Relaxed point defects in Ti3O6N8B8 (P-3)

Each is one defect in a periodic cell, named by the atoms that it adds and removes. Nearby atoms may have rearranged, and its site needn't be the most stable one. Unless it was free, the lattice is the bulk crystal's, which may come from another functional.

One N vacancy (B32N31O24Ti12, net moment 0.9 μB), relaxed in r2SCAN:
99
Lattice="0 0 -11.8627 10.0711 0 -11.8627 5.0356 -8.7218 11.8627" pbc="T T T"
N 10.136 -1.34 -19.537
B 8.873 -0.614 -19.543
B 11.381 -3.536 -16.082
N 10.122 -2.809 -16.085
B 7.605 -1.355 -16.081
B 10.122 -1.355 -16.08
N 6.346 -0.627 -16.094
N 8.864 -0.628 -16.092
O 13.356 -5.994 -12.819
O 10.803 -4.572 -12.814
O 8.28 -3.074 -12.818
O 5.802 -1.629 -12.817
O 10.838 -1.632 -12.821
O 3.253 -0.204 -12.812
O 8.285 -0.208 -12.818
Ti 9.975 -3.091 -11.962
Ti 12.492 -4.545 -11.894
Ti 4.94 -0.185 -11.886
Ti 9.974 -0.184 -11.896
Ti 7.457 -1.638 -11.632
O 14.155 -7.47 -10.831
O 11.679 -6.004 -10.825
O 9.126 -4.521 -10.823
O 6.601 -3.109 -10.831
O 11.637 -3.109 -10.831
O 4.122 -1.645 -10.826
O 9.16 -1.643 -10.83
O 1.571 -0.164 -10.825
O 6.61 -0.162 -10.823
N 11.362 -7.886 -7.676
N 13.908 -7.883 -7.666
B 12.65 -7.151 -7.679
B 10.148 -7.148 -7.684
N 7.631 -5.725 -7.676
N 10.115 -5.726 -7.685
N 12.647 -5.705 -7.675
B 6.35 -4.979 -7.68
B 8.873 -4.967 -7.684
B 11.396 -4.979 -7.681
N 3.837 -3.519 -7.674
N 6.353 -3.525 -7.666
N 8.872 -3.526 -7.672
N 11.391 -3.525 -7.667
B 2.582 -2.8 -7.679
B 5.091 -2.799 -7.679
B 7.611 -2.798 -7.677
B 10.133 -2.797 -7.678
N 2.589 -1.317 -7.685
N 5.086 -1.317 -7.677
N 7.61 -1.341 -7.683
B 1.313 -0.619 -7.685
B 3.838 -0.637 -7.684
B 6.362 -0.619 -7.685
B 8.863 -7.897 -4.225
B 11.381 -7.896 -4.221
B 13.899 -7.897 -4.219
N 7.604 -7.17 -4.232
N 10.121 -7.169 -4.242
N 12.64 -7.17 -4.224
B 5.087 -5.716 -4.217
B 7.605 -5.715 -4.22
B 10.123 -5.715 -4.221
B 12.641 -5.716 -4.217
N 3.828 -4.988 -4.226
N 6.346 -4.989 -4.231
N 8.863 -4.988 -4.231
N 11.382 -4.989 -4.231
B 3.827 -3.535 -4.217
B 6.346 -3.536 -4.219
B 8.862 -3.534 -4.218
N 2.568 -2.808 -4.233
N 5.086 -2.809 -4.224
N 7.604 -2.808 -4.231
B 2.568 -1.355 -4.221
B 5.088 -1.355 -4.22
N 1.31 -0.627 -4.231
N 3.828 -0.628 -4.239
O 5.766 -7.433 -0.953
O 5.77 -4.57 -0.955
O 3.244 -3.073 -0.958
O 10.793 -7.433 -0.948
O 8.323 -5.997 -0.947
Ti 7.455 -7.452 -0.088
Ti 12.492 -7.451 -0.099
Ti 4.939 -3.091 -0.101
Ti 7.458 -4.545 -0.031
Ti 4.938 -5.998 0.23
Ti 9.974 -5.998 0.238
Ti 2.421 -1.637 0.224
O 6.64 -6.003 1.039
O 4.091 -4.521 1.034
O 9.12 -7.471 1.054
N 6.382 -7.886 4.187
B 5.095 -7.152 4.184
B 7.595 -7.146 4.181
N 5.099 -5.706 4.179
B 3.837 -4.976 4.179
B 6.344 -7.896 7.642
N 5.086 -7.169 7.63
